Relaxed structures from a DFT study of these cases:
- MoOCl4 adsorbed on bare NiSi(010), in the setting Pnma, whose b is the shortest axis
- the reaction MoOCl4 → MoOCl3* + Cl* on bare NiSi(010), in the setting Pnma, whose b is the shortest axis

They can include metastable forms and reference structures, such as a clean host or a free molecule. Learned potentials proposed many of the starting structures, and made any amorphous part.

A slab (Cl4MoNi40OSi40), relaxed in r2SCAN+rVV10 with the first 32 atoms held:
86
Lattice="10.1792 0 0 0 11.0949 0 0 0 25" pbc="T T F"
Si 4.181 0.468 6
Si 9.271 0.468 6
Si 1.636 2.305 6
Si 6.726 2.305 6
Ni 5.048 3.819 6
Ni 10.138 3.819 6
Ni 2.504 4.502 6
Ni 7.593 4.502 6
Si 4.181 6.016 6
Si 9.271 6.016 6
Si 1.636 7.853 6
Si 6.726 7.853 6
Ni 5.048 9.367 6
Ni 10.138 9.367 6
Ni 2.504 10.049 6
Ni 7.593 10.049 6
Ni 2.586 1.046 7.674
Ni 7.676 1.046 7.674
Ni 0.041 1.728 7.674
Ni 5.131 1.728 7.674
Si 3.453 3.242 7.674
Si 8.543 3.242 7.674
Si 0.908 5.079 7.674
Si 5.998 5.079 7.674
Ni 2.586 6.593 7.674
Ni 7.676 6.593 7.674
Ni 0.041 7.276 7.674
Ni 5.131 7.276 7.674
Si 3.453 8.79 7.674
Si 8.543 8.79 7.674
Si 0.908 10.626 7.674
Si 5.998 10.626 7.674
Si 9.264 5.78 9.15
Si 6.708 8.068 9.148
Si 4.157 5.802 9.166
Si 1.638 8.067 9.152
Si 9.256 0.575 9.398
Si 1.628 2.185 9.423
Si 6.719 2.187 9.431
Ni 5.027 3.691 9.382
Ni 10.117 3.689 9.382
Ni 2.445 4.364 9.405
Ni 7.563 4.358 9.4
Ni 5.006 9.506 9.381
Ni 10.1 9.492 9.365
Ni 2.49 10.179 9.369
Ni 7.568 10.177 9.368
Si 4.173 0.614 9.455
Ni 2.543 6.608 10.535
Ni 7.66 6.617 10.505
Ni 0.027 7.246 10.477
Ni 5.107 7.261 10.536
Si 5.958 5.176 10.858
Si 3.392 8.691 10.88
Si 8.501 8.692 10.85
Si 0.811 5.141 10.968
Ni 7.68 1.12 11.239
Ni 0.029 1.62 11.17
Si 3.468 3.287 11.218
Si 0.958 10.54 11.193
Si 6.091 10.578 11.191
Ni 2.539 1.114 11.266
Ni 5.116 1.68 11.327
Si 8.731 3.371 11.298
Ni 2.499 4.976 12.438
Ni 7.534 5.018 12.431
Si 9.286 6.563 12.447
Ni 10.1 8.839 12.425
Ni 5.023 8.914 12.431
Si 4.278 6.43 12.52
Si 1.728 7.4 12.532
Si 6.762 7.369 12.519
Ni 5.008 4.204 12.57
Ni 2.435 9.631 12.609
Ni 7.523 9.569 12.6
Si 9.225 11.035 12.63
Si 4.128 11.071 12.581
Si 6.76 2.779 12.67
Si 1.569 2.81 12.786
Ni 10.068 4.42 12.906
O 9.726 0.565 14.091
Cl 7.447 2.28 14.695
Mo 10.063 2.277 14.655
Cl 2.317 2.186 14.834
Cl 9.765 4.612 15.115
Cl 10.116 1.945 16.939

A slab (Cl4MoNi40OSi40), relaxed in r2SCAN+rVV10 with the first 32 atoms held:
86
Lattice="10.1792 0 0 0 11.0949 0 0 0 25" pbc="T T F"
Si 4.181 0.468 6
Si 9.271 0.468 6
Si 1.636 2.305 6
Si 6.726 2.305 6
Ni 5.048 3.819 6
Ni 10.138 3.819 6
Ni 2.504 4.502 6
Ni 7.593 4.502 6
Si 4.181 6.016 6
Si 9.271 6.016 6
Si 1.636 7.853 6
Si 6.726 7.853 6
Ni 5.048 9.367 6
Ni 10.138 9.367 6
Ni 2.504 10.049 6
Ni 7.593 10.049 6
Ni 2.586 1.046 7.674
Ni 7.676 1.046 7.674
Ni 0.041 1.728 7.674
Ni 5.131 1.728 7.674
Si 3.453 3.242 7.674
Si 8.543 3.242 7.674
Si 0.908 5.079 7.674
Si 5.998 5.079 7.674
Ni 2.586 6.593 7.674
Ni 7.676 6.593 7.674
Ni 0.041 7.276 7.674
Ni 5.131 7.276 7.674
Si 3.453 8.79 7.674
Si 8.543 8.79 7.674
Si 0.908 10.626 7.674
Si 5.998 10.626 7.674
Si 4.174 5.819 9.172
Si 9.264 5.825 9.178
Si 6.719 8.047 9.18
Si 1.628 8.053 9.168
Si 4.18 0.559 9.395
Si 9.284 0.58 9.442
Si 1.605 2.217 9.388
Si 6.738 2.194 9.428
Ni 5.045 3.708 9.357
Ni 10.109 3.714 9.356
Ni 2.451 4.385 9.384
Ni 7.566 4.378 9.396
Ni 5.005 9.483 9.397
Ni 10.103 9.482 9.363
Ni 2.484 10.151 9.357
Ni 7.588 10.164 9.357
Ni 2.553 6.603 10.542
Ni 7.675 6.626 10.585
Ni 0.032 7.254 10.568
Ni 5.1 7.265 10.572
Si 0.825 5.134 10.944
Si 5.967 5.183 10.879
Si 8.526 8.728 10.903
Si 3.356 8.707 10.952
Ni 2.572 1.096 11.118
Ni 7.699 1.112 11.246
Ni 5.122 1.673 11.202
Si 3.514 3.293 11.157
Si 8.61 3.299 11.23
Si 0.937 10.541 11.217
Si 6.14 10.563 11.182
Ni 0.063 1.677 11.279
Ni 2.501 4.956 12.435
Ni 5.056 8.93 12.432
Si 4.109 11.036 12.424
Ni 7.535 4.925 12.46
Si 9.314 6.439 12.524
Si 1.69 7.368 12.501
Ni 10.089 8.87 12.511
Ni 4.982 4.22 12.569
Si 4.28 6.447 12.551
Si 6.843 7.462 12.567
Ni 7.588 9.68 12.637
Si 1.664 2.742 12.657
Si 6.632 2.68 12.708
Ni 10.065 4.21 12.742
Si 9.275 0.119 12.828
Ni 2.403 9.607 12.774
O 1.916 2.013 14.137
Mo 0.341 1.138 14.657
Cl 6.489 1.957 14.658
Cl 9.566 3.373 14.801
Cl 1.693 10.214 14.857
Cl 9.474 0.559 16.564

A slab (Cl4MoNi40OSi40), relaxed in r2SCAN+rVV10 with the first 32 atoms held:
86
Lattice="10.1792 0 0 0 11.0949 0 0 0 25" pbc="T T F"
Si 4.181 0.468 6
Si 9.271 0.468 6
Si 1.636 2.305 6
Si 6.726 2.305 6
Ni 5.048 3.819 6
Ni 10.138 3.819 6
Ni 2.504 4.502 6
Ni 7.593 4.502 6
Si 4.181 6.016 6
Si 9.271 6.016 6
Si 1.636 7.853 6
Si 6.726 7.853 6
Ni 5.048 9.367 6
Ni 10.138 9.367 6
Ni 2.504 10.049 6
Ni 7.593 10.049 6
Ni 2.586 1.046 7.674
Ni 7.676 1.046 7.674
Ni 0.041 1.728 7.674
Ni 5.131 1.728 7.674
Si 3.453 3.242 7.674
Si 8.543 3.242 7.674
Si 0.908 5.079 7.674
Si 5.998 5.079 7.674
Ni 2.586 6.593 7.674
Ni 7.676 6.593 7.674
Ni 0.041 7.276 7.674
Ni 5.131 7.276 7.674
Si 3.453 8.79 7.674
Si 8.543 8.79 7.674
Si 0.908 10.626 7.674
Si 5.998 10.626 7.674
Si 4.171 5.831 9.191
Si 9.268 5.83 9.183
Si 1.632 8.036 9.185
Si 6.725 8.027 9.179
Ni 5.025 3.719 9.349
Ni 7.582 10.137 9.33
Si 9.269 0.549 9.374
Si 4.183 0.569 9.426
Si 1.636 2.21 9.406
Si 6.715 2.237 9.387
Ni 10.129 3.726 9.359
Ni 2.468 4.381 9.418
Ni 7.549 4.411 9.356
Ni 5.019 9.461 9.363
Ni 10.096 9.484 9.401
Ni 2.488 10.158 9.384
Ni 2.559 6.6 10.604
Ni 7.657 6.612 10.587
Ni 5.131 7.236 10.605
Ni 0.014 7.275 10.574
Si 3.421 8.682 10.89
Si 5.958 5.113 10.953
Si 0.816 5.16 10.98
Si 8.452 8.732 10.961
Ni 7.703 1.102 11.099
Ni 0.014 1.687 11.143
Ni 2.563 1.124 11.243
Ni 5.172 1.658 11.228
Si 3.639 3.347 11.243
Si 8.623 3.369 11.18
Si 6.137 10.534 11.157
Si 0.934 10.596 11.199
Si 4.166 0.013 12.518
Si 1.556 2.857 12.456
Ni 2.508 4.956 12.482
Ni 7.578 4.981 12.497
Si 9.328 6.517 12.525
Ni 5.014 8.932 12.456
Ni 10.103 8.956 12.473
Si 4.316 6.383 12.575
Si 6.782 7.407 12.557
Si 1.724 7.472 12.555
Ni 2.451 9.695 12.575
Si 9.188 0.088 12.656
Si 6.796 2.632 12.713
Ni 5.091 4.165 12.781
Ni 10.033 4.283 12.821
Ni 7.491 9.653 12.769
O 9.209 0.973 14.079
Cl 6.761 10.701 14.713
Mo 7.775 1.836 14.867
Cl 5.488 3.143 14.898
Cl 9.2 3.801 14.928
Cl 7.358 1.965 17.109

A slab (Cl4MoNi40OSi40), relaxed in r2SCAN+rVV10 with the first 32 atoms held:
86
Lattice="10.1792 0 0 0 11.0949 0 0 0 25" pbc="T T F"
Si 4.181 0.468 6
Si 9.271 0.468 6
Si 1.636 2.305 6
Si 6.726 2.305 6
Ni 5.048 3.819 6
Ni 10.138 3.819 6
Ni 2.504 4.502 6
Ni 7.593 4.502 6
Si 4.181 6.016 6
Si 9.271 6.016 6
Si 1.636 7.853 6
Si 6.726 7.853 6
Ni 5.048 9.367 6
Ni 10.138 9.367 6
Ni 2.504 10.049 6
Ni 7.593 10.049 6
Ni 2.586 1.046 7.674
Ni 7.676 1.046 7.674
Ni 0.041 1.728 7.674
Ni 5.131 1.728 7.674
Si 3.453 3.242 7.674
Si 8.543 3.242 7.674
Si 0.908 5.079 7.674
Si 5.998 5.079 7.674
Ni 2.586 6.593 7.674
Ni 7.676 6.593 7.674
Ni 0.041 7.276 7.674
Ni 5.131 7.276 7.674
Si 3.453 8.79 7.674
Si 8.543 8.79 7.674
Si 0.908 10.626 7.674
Si 5.998 10.626 7.674
Si 4.184 5.822 9.169
Si 9.25 5.823 9.181
Si 6.721 8.044 9.176
Si 1.632 8.057 9.163
Ni 2.49 10.161 9.332
Si 4.18 0.578 9.423
Si 9.287 0.588 9.442
Si 1.624 2.215 9.401
Si 6.707 2.2 9.411
Ni 5.028 3.711 9.357
Ni 10.116 3.706 9.387
Ni 2.467 4.401 9.358
Ni 7.541 4.371 9.409
Ni 5.004 9.483 9.371
Ni 10.114 9.495 9.393
Ni 7.59 10.161 9.365
Ni 2.58 6.631 10.546
Ni 7.637 6.596 10.589
Ni 0.036 7.259 10.57
Ni 5.104 7.265 10.555
Si 0.884 5.175 10.881
Si 3.383 8.746 10.933
Si 8.5 8.683 10.884
Si 5.899 5.141 10.959
Si 6.025 10.573 11.15
Ni 2.611 1.145 11.151
Ni 7.653 1.087 11.2
Si 8.587 3.26 11.204
Si 3.526 3.374 11.187
Si 1.112 10.527 11.217
Ni 0.068 1.666 11.309
Ni 5.102 1.688 11.251
Ni 7.566 4.888 12.45
Ni 2.455 5.019 12.47
Si 9.328 6.409 12.527
Si 4.239 6.504 12.508
Si 1.693 7.403 12.529
Ni 5.046 8.919 12.457
Ni 10.117 8.911 12.452
Si 9.268 11.062 12.509
Ni 10.087 4.198 12.577
Si 6.831 7.456 12.553
Ni 7.53 9.688 12.569
Si 4.217 0.026 12.718
Si 6.649 2.708 12.696
Si 1.644 2.759 12.705
Ni 4.946 4.245 12.786
Ni 2.489 9.599 12.78
O 2.256 2.299 14.176
Mo 3.94 1.604 14.588
Cl 6.706 1.66 14.599
Cl 2.594 10.531 14.87
Cl 4.519 3.943 14.966
Cl 4.327 1.163 16.779

A slab (Cl4MoNi40OSi40), relaxed in r2SCAN+rVV10 with the first 32 atoms held:
86
Lattice="10.1792 0 0 0 11.0949 0 0 0 25" pbc="T T F"
Si 4.181 0.468 6
Si 9.271 0.468 6
Si 1.636 2.305 6
Si 6.726 2.305 6
Ni 5.048 3.819 6
Ni 10.138 3.819 6
Ni 2.504 4.502 6
Ni 7.593 4.502 6
Si 4.181 6.016 6
Si 9.271 6.016 6
Si 1.636 7.853 6
Si 6.726 7.853 6
Ni 5.048 9.367 6
Ni 10.138 9.367 6
Ni 2.504 10.049 6
Ni 7.593 10.049 6
Ni 2.586 1.046 7.674
Ni 7.676 1.046 7.674
Ni 0.041 1.728 7.674
Ni 5.131 1.728 7.674
Si 3.453 3.242 7.674
Si 8.543 3.242 7.674
Si 0.908 5.079 7.674
Si 5.998 5.079 7.674
Ni 2.586 6.593 7.674
Ni 7.676 6.593 7.674
Ni 0.041 7.276 7.674
Ni 5.131 7.276 7.674
Si 3.453 8.79 7.674
Si 8.543 8.79 7.674
Si 0.908 10.626 7.674
Si 5.998 10.626 7.674
Si 4.168 5.83 9.175
Si 9.261 5.839 9.195
Si 1.644 8.001 9.2
Si 6.73 8.038 9.176
Ni 10.116 9.46 9.349
Si 4.161 0.56 9.385
Si 9.264 0.561 9.41
Si 1.636 2.212 9.404
Si 6.699 2.213 9.404
Ni 5.009 3.721 9.388
Ni 10.137 3.724 9.38
Ni 2.473 4.394 9.383
Ni 7.541 4.397 9.384
Ni 5.013 9.481 9.372
Ni 2.485 10.139 9.37
Ni 7.576 10.155 9.362
Ni 7.644 6.609 10.612
Ni 0.032 7.263 10.606
Ni 5.124 7.267 10.556
Ni 2.601 6.593 10.659
Si 0.917 5.165 10.938
Si 3.426 8.714 10.906
Si 8.508 8.711 10.887
Si 5.889 5.161 10.971
Si 8.63 3.296 11.136
Ni 2.576 1.107 11.192
Ni 7.636 1.088 11.212
Ni 0.015 1.653 11.24
Ni 5.077 1.671 11.173
Si 0.966 10.565 11.155
Si 6.015 10.568 11.183
Si 3.537 3.406 11.291
Si 6.643 2.798 12.436
Ni 7.58 4.896 12.421
Si 9.325 6.427 12.545
Si 4.266 6.534 12.534
Si 1.685 7.495 12.545
Ni 5.009 8.926 12.491
Ni 10.1 8.955 12.48
Si 9.231 0.035 12.61
Si 1.562 2.685 12.597
Ni 10.07 4.197 12.591
Si 6.835 7.501 12.557
Ni 2.444 9.69 12.606
Ni 7.531 9.709 12.58
Si 4.141 0.068 12.679
Ni 2.43 5.109 12.75
Ni 4.969 4.278 12.879
O 2.07 2.23 14.12
Cl 4.626 0.839 14.688
Mo 3.394 3.089 15.065
Cl 5.398 4.312 15.134
Cl 2.093 5.024 15.072
Cl 3.447 2.58 17.271

A slab (Cl4MoNi40OSi40), relaxed in r2SCAN+rVV10 with the first 32 atoms held:
86
Lattice="10.1792 0 0 0 11.0949 0 0 0 25" pbc="T T F"
Si 4.181 0.468 6
Si 9.271 0.468 6
Si 1.636 2.305 6
Si 6.726 2.305 6
Ni 5.048 3.819 6
Ni 10.138 3.819 6
Ni 2.504 4.502 6
Ni 7.593 4.502 6
Si 4.181 6.016 6
Si 9.271 6.016 6
Si 1.636 7.853 6
Si 6.726 7.853 6
Ni 5.048 9.367 6
Ni 10.138 9.367 6
Ni 2.504 10.049 6
Ni 7.593 10.049 6
Ni 2.586 1.046 7.674
Ni 7.676 1.046 7.674
Ni 0.041 1.728 7.674
Ni 5.131 1.728 7.674
Si 3.453 3.242 7.674
Si 8.543 3.242 7.674
Si 0.908 5.079 7.674
Si 5.998 5.079 7.674
Ni 2.586 6.593 7.674
Ni 7.676 6.593 7.674
Ni 0.041 7.276 7.674
Ni 5.131 7.276 7.674
Si 3.453 8.79 7.674
Si 8.543 8.79 7.674
Si 0.908 10.626 7.674
Si 5.998 10.626 7.674
Si 4.177 5.833 9.185
Si 9.27 5.843 9.18
Si 1.633 8.038 9.183
Si 6.717 8.037 9.192
Ni 10.127 3.733 9.33
Ni 7.57 10.149 9.349
Si 9.26 0.536 9.387
Si 4.181 0.563 9.406
Si 1.634 2.225 9.373
Si 6.728 2.205 9.426
Ni 5.033 3.711 9.383
Ni 2.461 4.385 9.4
Ni 7.564 4.408 9.363
Ni 5.013 9.487 9.418
Ni 10.094 9.457 9.356
Ni 2.495 10.142 9.359
Ni 2.558 6.594 10.574
Ni 7.676 6.634 10.608
Ni 0.023 7.258 10.59
Ni 5.104 7.268 10.606
Si 5.967 5.186 10.89
Si 0.817 5.137 10.961
Si 3.361 8.709 10.979
Si 8.505 8.757 10.955
Ni 2.558 1.087 11.142
Ni 0.068 1.67 11.099
Ni 7.716 1.115 11.227
Ni 5.107 1.651 11.242
Si 3.478 3.273 11.198
Si 8.682 3.335 11.157
Si 0.987 10.499 11.181
Si 6.181 10.524 11.24
Si 6.71 2.76 12.518
Ni 2.468 4.912 12.473
Ni 7.559 4.935 12.457
Si 1.697 7.353 12.524
Ni 5.053 8.916 12.482
Ni 10.123 8.885 12.505
Si 4.1 11.014 12.456
Ni 4.996 4.172 12.574
Si 4.269 6.395 12.555
Si 9.326 6.463 12.56
Si 6.86 7.489 12.575
Si 9.341 0.141 12.714
Si 1.554 2.685 12.657
Ni 10.035 4.216 12.77
Ni 2.4 9.587 12.819
Ni 7.634 9.707 12.78
O 1.573 1.801 14.08
Cl 9.307 3.173 14.719
Mo 0.134 0.943 14.866
Cl 1.552 10.062 14.918
Cl 8.019 10.751 14.893
Cl 9.912 0.79 17.11

A slab (Cl4MoNi40OSi40, net moment 2.2 μB), relaxed in r2SCAN+rVV10 with the first 32 atoms held:
86
Lattice="10.1792 0 0 0 11.0949 0 0 0 25" pbc="T T F"
Si 4.181 0.468 6
Si 9.271 0.468 6
Si 1.636 2.305 6
Si 6.726 2.305 6
Ni 5.048 3.819 6
Ni 10.138 3.819 6
Ni 2.504 4.502 6
Ni 7.593 4.502 6
Si 4.181 6.016 6
Si 9.271 6.016 6
Si 1.636 7.853 6
Si 6.726 7.853 6
Ni 5.048 9.367 6
Ni 10.138 9.367 6
Ni 2.504 10.049 6
Ni 7.593 10.049 6
Ni 2.586 1.046 7.674
Ni 7.676 1.046 7.674
Ni 0.041 1.728 7.674
Ni 5.131 1.728 7.674
Si 3.453 3.242 7.674
Si 8.543 3.242 7.674
Si 0.908 5.079 7.674
Si 5.998 5.079 7.674
Ni 2.586 6.593 7.674
Ni 7.676 6.593 7.674
Ni 0.041 7.276 7.674
Ni 5.131 7.276 7.674
Si 3.453 8.79 7.674
Si 8.543 8.79 7.674
Si 0.908 10.626 7.674
Si 5.998 10.626 7.674
Si 9.263 5.784 9.15
Si 6.712 8.066 9.15
Si 4.158 5.804 9.165
Si 1.635 8.069 9.154
Si 4.176 0.604 9.447
Si 9.259 0.581 9.41
Si 1.625 2.186 9.417
Si 6.72 2.182 9.432
Ni 5.031 3.693 9.376
Ni 10.116 3.691 9.378
Ni 2.446 4.364 9.402
Ni 7.561 4.359 9.4
Ni 5.007 9.5 9.377
Ni 10.099 9.495 9.371
Ni 2.485 10.181 9.379
Ni 7.572 10.177 9.369
Ni 2.544 6.607 10.533
Ni 7.66 6.616 10.511
Ni 0.027 7.243 10.488
Ni 5.111 7.26 10.539
Si 5.957 5.176 10.861
Si 3.396 8.688 10.878
Si 8.504 8.691 10.856
Si 0.815 5.138 10.961
Ni 0.031 1.641 11.195
Si 3.5 3.293 11.2
Si 0.938 10.545 11.205
Si 6.096 10.57 11.19
Ni 2.536 1.11 11.256
Ni 7.684 1.114 11.252
Ni 5.119 1.673 11.309
Si 8.699 3.357 11.271
Ni 2.5 4.977 12.431
Ni 7.543 5.001 12.432
Si 9.295 6.518 12.443
Ni 10.091 8.836 12.443
Ni 5.023 8.907 12.435
Si 4.276 6.441 12.522
Si 1.725 7.401 12.525
Si 6.775 7.373 12.526
Ni 5.002 4.218 12.581
Ni 2.43 9.628 12.601
Ni 7.528 9.576 12.6
Si 4.127 11.06 12.559
Si 1.606 2.812 12.706
Si 6.734 2.777 12.654
Si 9.221 11.058 12.689
Ni 10.081 4.315 12.89
O 9.657 0.607 14.123
Cl 2.063 2.139 14.773
Cl 7.26 2.32 14.778
Mo 9.76 2.331 14.913
Cl 9.924 4.716 15.132
Cl 9.718 2.049 17.166

A slab (Cl4MoNi40OSi40, net moment 1.4 μB), relaxed in r2SCAN+rVV10 with the first 32 atoms held:
86
Lattice="10.1792 0 0 0 11.0949 0 0 0 25" pbc="T T F"
Si 4.181 0.468 6
Si 9.271 0.468 6
Si 1.636 2.305 6
Si 6.726 2.305 6
Ni 5.048 3.819 6
Ni 10.138 3.819 6
Ni 2.504 4.502 6
Ni 7.593 4.502 6
Si 4.181 6.016 6
Si 9.271 6.016 6
Si 1.636 7.853 6
Si 6.726 7.853 6
Ni 5.048 9.367 6
Ni 10.138 9.367 6
Ni 2.504 10.049 6
Ni 7.593 10.049 6
Ni 2.586 1.046 7.674
Ni 7.676 1.046 7.674
Ni 0.041 1.728 7.674
Ni 5.131 1.728 7.674
Si 3.453 3.242 7.674
Si 8.543 3.242 7.674
Si 0.908 5.079 7.674
Si 5.998 5.079 7.674
Ni 2.586 6.593 7.674
Ni 7.676 6.593 7.674
Ni 0.041 7.276 7.674
Ni 5.131 7.276 7.674
Si 3.453 8.79 7.674
Si 8.543 8.79 7.674
Si 0.908 10.626 7.674
Si 5.998 10.626 7.674
Si 4.165 5.831 9.177
Si 9.274 5.815 9.179
Si 1.635 8.041 9.179
Si 6.713 8.047 9.176
Si 4.179 0.569 9.4
Si 9.28 0.577 9.425
Si 1.614 2.226 9.386
Si 6.736 2.199 9.423
Ni 5.046 3.715 9.352
Ni 10.107 3.711 9.36
Ni 2.448 4.403 9.364
Ni 7.569 4.375 9.398
Ni 5.001 9.487 9.4
Ni 10.111 9.482 9.384
Ni 2.485 10.152 9.358
Ni 7.591 10.162 9.356
Ni 2.546 6.601 10.587
Ni 7.676 6.614 10.565
Ni 0.042 7.235 10.575
Ni 5.096 7.267 10.578
Si 5.965 5.183 10.874
Si 8.52 8.697 10.885
Si 0.836 5.096 10.983
Si 3.347 8.708 10.956
Ni 2.575 1.111 11.134
Si 3.504 3.317 11.139
Ni 7.699 1.12 11.246
Ni 0.048 1.661 11.23
Ni 5.129 1.694 11.209
Si 0.949 10.558 11.21
Si 6.147 10.572 11.165
Si 8.646 3.322 11.255
Ni 5.051 8.952 12.414
Si 4.133 11.065 12.41
Ni 2.517 4.949 12.475
Ni 7.529 4.948 12.465
Si 9.316 6.442 12.513
Si 1.704 7.425 12.546
Ni 10.084 8.896 12.484
Ni 4.984 4.214 12.564
Si 4.28 6.443 12.559
Si 6.796 7.407 12.553
Ni 7.549 9.614 12.617
Si 1.71 2.734 12.669
Si 6.654 2.698 12.706
Ni 2.402 9.68 12.749
Si 9.214 0.051 12.756
Ni 10.081 4.209 12.83
O 9.486 0.663 14.264
Mo 0.72 1.87 14.664
Cl 6.582 2.007 14.665
Cl 2.099 10.879 14.715
Cl 9.526 3.778 15.016
Cl 1.936 2.405 16.506
